Relaxed structures: I4/mmm TiGa3(001) on P63/mmc Ta3AlC2(0001)

3 cells of TiGa3(001) on 5 of Ta3AlC2(0001), with [110] along [1-100]; the film is strained by +0.6% and −3.2% in the plane and +0.9% along its normal. The learned potential PET-MAD placed the film on the substrate, for up to three pairs of terminations. DFT then relaxed up to 6 Å on each side of the interface, with the rest of the substrate held and the rest of the film rigid, and the same atoms of each slab alone.

The interface (10 Al, 20 C, 27 Ga, 30 Ta and 9 Ti atoms), relaxed in r2SCAN+rVV10:
96
Lattice="0 5.337 0 -7.7032 -2.6685 0 0 0 43.2" pbc="T T F"
Al -6.162 -0.006 6.518
Al -3.081 -0.006 6.518
Al -4.622 2.662 6.518
Al -1.541 2.662 6.518
Al 0 5.331 6.518
Ta -4.625 -0.888 8.713
Ta -6.166 1.78 8.713
Ta -3.085 1.78 8.713
Ta -0.003 1.78 8.713
Ta -1.544 4.449 8.713
C -6.164 -1.779 9.957
C -4.624 0.889 9.957
C -1.542 0.889 9.957
C -3.083 3.558 9.957
C -0.002 3.558 9.957
Ta -6.163 0 11.269
Ta -3.081 0 11.269
Ta 0 0 11.269
Ta -4.622 2.668 11.269
Ta -1.541 2.668 11.269
C -4.622 -0.89 12.576
C -6.163 1.779 12.576
C -3.081 1.779 12.576
C 0 1.779 12.576
C -1.541 4.447 12.576
Ta -6.163 -1.779 13.844
Ta -4.622 0.889 13.844
Ta -1.541 0.89 13.844
Ta -3.081 3.558 13.844
Ta 0 3.558 13.844
Al -6.163 0 16.057
Al -3.081 0 16.057
Al 0 0 16.057
Al -4.622 2.668 16.057
Al -1.541 2.668 16.057
Ta -6.163 -1.779 18.27
Ta -4.622 0.889 18.27
Ta -1.541 0.89 18.27
Ta -3.081 3.558 18.27
Ta 0 3.558 18.27
C -4.624 -0.886 19.524
C -6.167 1.781 19.531
C -3.08 1.781 19.529
C -0.006 1.777 19.529
C -1.539 4.445 19.532
Ta -6.171 0.007 20.846
Ta -4.626 2.68 20.832
Ta -3.076 0.008 20.852
Ta -0.005 0.003 20.86
Ta -1.542 2.666 20.853
C -4.626 0.889 22.133
C -6.168 -1.768 22.158
C -7.692 0.889 22.156
C -1.556 0.89 22.158
C -3.071 3.568 22.154
Ta -4.616 -0.89 23.386
Ta -6.135 1.78 23.419
Ta -3.12 1.786 23.414
Ta -0.034 1.758 23.408
Ta -1.504 4.424 23.41
Ga -2.136 0.444 25.628
Ga -7.304 0.477 25.632
Ga -4.687 2.974 25.574
Ti -7.247 -2.255 25.884
Ti -4.729 0.395 25.913
Ti -2.154 3.077 25.892
Ga -6.001 -0.903 27.99
Ga -3.409 -0.868 27.992
Ga -0.885 1.634 28.006
Ga -5.986 1.766 28.041
Ga -3.441 1.8 28.044
Ga -0.837 4.3 28.019
Ga -7.277 -2.279 30.19
Ti -7.277 0.384 30.235
Ga -4.711 0.423 30.19
Ti -2.144 0.391 30.237
Ti -4.71 3.102 30.234
Ga -2.142 3.063 30.198
Ga -5.994 -0.932 32.427
Ga -3.426 -0.93 32.424
Ga -5.994 1.738 32.424
Ga -3.427 1.737 32.427
Ga -0.859 1.738 32.424
Ga -0.859 4.405 32.427
Ti -7.282 -2.268 34.541
Ti -4.715 0.4 34.541
Ti -2.147 3.069 34.541
Ga -7.282 0.401 34.679
Ga -2.146 0.401 34.679
Ga -4.714 3.069 34.679
Ga -5.996 -0.93 36.809
Ga -3.43 -0.926 36.814
Ga -5.998 1.742 36.814
Ga -3.428 1.739 36.809
Ga -0.862 1.742 36.814
Ga -0.86 4.407 36.809

The strained slab of I4/mmm TiGa3(001) alone (27 Ga and 9 Ti atoms), relaxed in r2SCAN+rVV10:
36
Lattice="0 5.337 0 -7.7032 -2.6685 0 0 0 25.6" pbc="T T F"
Ga -7.25 0.408 7.189
Ga -2.114 0.408 7.189
Ga -4.682 3.076 7.189
Ti -7.25 -2.26 7.577
Ti -4.682 0.409 7.577
Ti -2.114 3.077 7.577
Ga -3.397 -0.924 9.648
Ga -5.965 1.745 9.648
Ga -0.83 1.745 9.648
Ga -5.965 -0.925 9.651
Ga -3.397 1.744 9.651
Ga -0.829 4.412 9.651
Ga -7.25 -2.259 11.815
Ga -4.682 0.41 11.815
Ga -2.115 3.078 11.815
Ti -7.25 0.41 11.896
Ti -2.115 0.41 11.896
Ti -4.682 3.078 11.896
Ga -5.965 -0.924 14.073
Ga -3.396 -0.922 14.071
Ga -5.964 1.746 14.071
Ga -3.397 1.744 14.073
Ga -0.829 1.746 14.071
Ga -0.829 4.413 14.073
Ti -7.252 -2.261 16.187
Ti -4.685 0.408 16.187
Ti -2.117 3.076 16.187
Ga -7.252 0.408 16.326
Ga -2.117 0.408 16.326
Ga -4.684 3.077 16.326
Ga -5.966 -0.922 18.455
Ga -3.4 -0.919 18.46
Ga -5.968 1.75 18.46
Ga -3.398 1.746 18.455
Ga -0.833 1.75 18.46
Ga -0.831 4.415 18.455

The interface (10 Al, 20 C, 27 Ga, 30 Ta and 9 Ti atoms), relaxed in r2SCAN+rVV10:
96
Lattice="0 5.337 0 -7.7032 -2.6685 0 0 0 44.8" pbc="T T F"
Al -6.162 -0.006 7.222
Al -3.081 -0.006 7.222
Al -4.622 2.662 7.222
Al -1.541 2.662 7.222
Al 0 5.331 7.222
Ta -4.625 -0.888 9.418
Ta -6.166 1.78 9.418
Ta -3.085 1.78 9.418
Ta -0.003 1.78 9.418
Ta -1.544 4.449 9.418
C -6.164 -1.779 10.662
C -4.624 0.889 10.662
C -1.542 0.889 10.662
C -3.083 3.558 10.662
C -0.002 3.558 10.662
Ta -6.163 0 11.973
Ta -3.081 0 11.973
Ta 0 0 11.973
Ta -4.622 2.668 11.973
Ta -1.541 2.668 11.973
C -4.622 -0.89 13.281
C -6.163 1.779 13.281
C -3.081 1.779 13.281
C 0 1.779 13.281
C -1.541 4.447 13.281
Ta -6.163 -1.779 14.549
Ta -4.622 0.889 14.549
Ta -1.541 0.89 14.549
Ta -3.081 3.558 14.549
Ta 0 3.558 14.549
Al -6.163 0 16.762
Al -3.081 0 16.762
Al 0 0 16.762
Al -4.622 2.668 16.762
Al -1.541 2.668 16.762
Ta -6.163 -1.779 18.975
Ta -4.622 0.889 18.975
Ta -1.541 0.89 18.975
Ta -3.081 3.558 18.975
Ta 0 3.558 18.975
C -4.628 -0.885 20.235
C -6.163 1.781 20.235
C -3.084 1.784 20.234
C -0.004 1.78 20.235
C -1.541 4.451 20.235
Ta -7.697 -2.661 21.549
Ta -6.177 0.009 21.547
Ta -3.086 0.016 21.532
Ta -4.625 2.671 21.547
Ta -1.546 2.672 21.549
C -4.616 0.903 22.847
C -1.555 0.904 22.846
C -6.18 -1.769 22.86
C -7.694 0.899 22.862
C -3.087 3.558 22.864
Ta -4.63 -0.884 24.054
Ta -6.13 1.781 24.137
Ta -0.044 1.779 24.141
Ta -1.546 4.454 24.052
Ta -3.085 1.754 24.202
Ga -6.916 -2.208 26.44
Ga -6.929 0.459 26.439
Ga -4.393 0.456 26.389
Ga -1.746 0.457 26.39
Ga -4.387 3.095 26.38
Ga -1.754 3.095 26.379
Ti -3.072 1.784 28.465
Ti -5.613 -0.877 28.554
Ga -3.07 -0.888 28.552
Ga -5.659 1.789 28.59
Ga -0.485 1.786 28.591
Ti -0.529 4.456 28.558
Ga -6.924 0.448 30.744
Ga -4.354 0.437 30.732
Ga -1.789 0.44 30.724
Ga -4.351 3.109 30.723
Ga -1.791 3.115 30.731
Ga -6.923 -2.222 30.752
Ti -3.071 -0.89 32.883
Ti -5.639 1.778 32.883
Ti -0.503 1.778 32.883
Ga -5.639 -0.891 33.015
Ga -3.071 1.778 33.015
Ga -0.503 4.446 33.015
Ga -6.917 -2.226 35.131
Ga -6.916 0.447 35.129
Ga -4.349 0.442 35.131
Ga -1.781 0.447 35.129
Ga -4.348 3.116 35.129
Ga -1.782 3.111 35.131
Ti -5.642 -0.897 37.253
Ti -3.075 1.771 37.253
Ti -0.507 4.44 37.253
Ga -3.075 -0.898 37.683
Ga -5.642 1.771 37.683
Ga -0.507 1.771 37.683

The strained slab of I4/mmm TiGa3(001) alone (27 Ga and 9 Ti atoms), relaxed in r2SCAN+rVV10:
36
Lattice="0 5.337 0 -7.7032 -2.6685 0 0 0 25.6" pbc="T T F"
Ga -6.913 0.415 7.133
Ga -1.777 0.415 7.133
Ga -4.345 3.084 7.133
Ga -6.913 -2.254 7.152
Ga -4.345 0.415 7.152
Ga -1.777 3.084 7.152
Ti -5.63 -0.919 9.319
Ga -3.062 -0.919 9.321
Ga -5.63 1.749 9.321
Ti -3.062 1.749 9.319
Ga -0.494 1.749 9.321
Ti -0.494 4.418 9.319
Ga -6.914 -2.254 11.502
Ga -6.914 0.415 11.506
Ga -4.346 0.414 11.502
Ga -1.778 0.415 11.506
Ga -4.346 3.083 11.506
Ga -1.779 3.083 11.502
Ti -3.062 -0.92 13.657
Ti -5.63 1.749 13.657
Ti -0.495 1.749 13.657
Ga -5.63 -0.92 13.789
Ga -3.062 1.749 13.789
Ga -0.495 4.417 13.789
Ga -6.909 -2.256 15.905
Ga -6.908 0.418 15.902
Ga -4.341 0.413 15.905
Ga -1.772 0.418 15.902
Ga -4.34 3.086 15.902
Ga -1.773 3.082 15.905
Ti -5.634 -0.927 18.026
Ti -3.066 1.742 18.026
Ti -0.498 4.41 18.026
Ga -3.066 -0.927 18.456
Ga -5.634 1.741 18.456
Ga -0.498 1.741 18.456
